Relaxed point defects in AlNaO2 (R-3m)

Each is one defect in a periodic cell, named by the atoms that it adds and removes. Nearby atoms may have rearranged, and its site needn't be the most stable one. Unless it was free, the lattice is the bulk crystal's, which may come from another functional.

One O vacancy (Al22Na22O43), relaxed in r2SCAN:
87
Lattice="-8.5964 1.6544 -5.2806 2.8655 -8.2719 -5.2806 -1.4327 -23.9884 -10.5612" pbc="T T T"
Na -4.303 -28.955 -18.48
O -1.433 -30.605 -16.844
O -2.867 -28.126 -16.842
O -7.164 -25.642 -16.844
O -4.299 -25.643 -16.843
O -8.596 -23.162 -16.845
O -5.731 -23.161 -16.843
Al -1.434 -27.298 -15.842
Al -5.731 -24.815 -15.842
Al -7.164 -22.334 -15.844
Al -4.299 -22.333 -15.841
O -2.866 -26.471 -14.841
O -4.298 -23.989 -14.841
O -8.595 -21.506 -14.847
O -5.73 -21.507 -14.841
O -7.164 -19.026 -14.842
Na -0.002 -28.122 -13.204
Na -1.434 -25.647 -13.201
Na 1.433 -25.646 -13.201
Na -5.729 -23.163 -13.203
Na -2.868 -23.159 -13.201
Na -4.3 -20.678 -13.201
Na -1.436 -20.676 -13.2
Na -8.596 -18.196 -13.203
Na -5.733 -18.201 -13.203
Na -7.165 -15.717 -13.203
Na -4.307 -15.722 -13.205
O -1.433 -22.332 -11.564
O 1.435 -22.333 -11.564
O -2.866 -19.851 -11.562
O 0.001 -19.853 -11.562
O -4.305 -17.374 -11.563
O -1.426 -17.374 -11.563
O -5.737 -14.893 -11.563
O -7.162 -12.408 -11.56
O -4.298 -12.401 -11.563
O -5.731 -9.927 -11.563
Al -1.433 -23.988 -10.562
Al -2.865 -21.507 -10.563
Al 0.001 -21.507 -10.563
Al -1.432 -19.026 -10.561
Al -5.734 -16.545 -10.565
Al -2.865 -16.537 -10.561
Al -4.292 -14.065 -10.561
Al -1.438 -14.066 -10.561
Al -8.596 -11.581 -10.561
Al -5.732 -11.58 -10.56
Al -7.163 -9.099 -10.563
O -1.433 -20.678 -9.563
O -2.866 -18.194 -9.563
O 0 -18.198 -9.561
O -4.298 -15.717 -9.56
O -1.432 -15.717 -9.56
O -5.728 -13.236 -9.562
O -2.865 -13.235 -9.56
O -7.163 -10.753 -9.56
O -4.298 -10.753 -9.561
O -8.597 -8.273 -9.562
O -5.731 -8.273 -9.566
Na -2.865 -14.889 -7.92
Na 0.006 -14.888 -7.919
Na -1.429 -12.406 -7.92
Na 1.433 -12.409 -7.921
Na -5.73 -9.919 -7.918
Na -2.863 -9.928 -7.923
Na -0.001 -9.927 -7.921
Na -4.289 -7.451 -7.925
Na -8.59 -4.966 -7.918
Na -5.731 -4.952 -7.925
O 0.001 -11.581 -6.281
O -1.431 -9.1 -6.282
O 1.432 -9.099 -6.283
O -2.86 -6.622 -6.282
O -4.299 -4.129 -6.282
Al -1.432 -10.754 -5.281
Al -2.863 -8.274 -5.284
Al 0.001 -8.272 -5.282
Al -1.432 -5.791 -5.28
Al -5.731 -3.306 -5.284
Al -2.866 -3.309 -5.28
Al -7.164 -0.827 -5.282
O -1.432 -7.445 -4.281
O 1.432 -7.444 -4.285
O -2.869 -4.966 -4.282
O 0 -4.963 -4.28
O -4.298 -2.481 -4.28
O -5.73 -0.001 -4.282
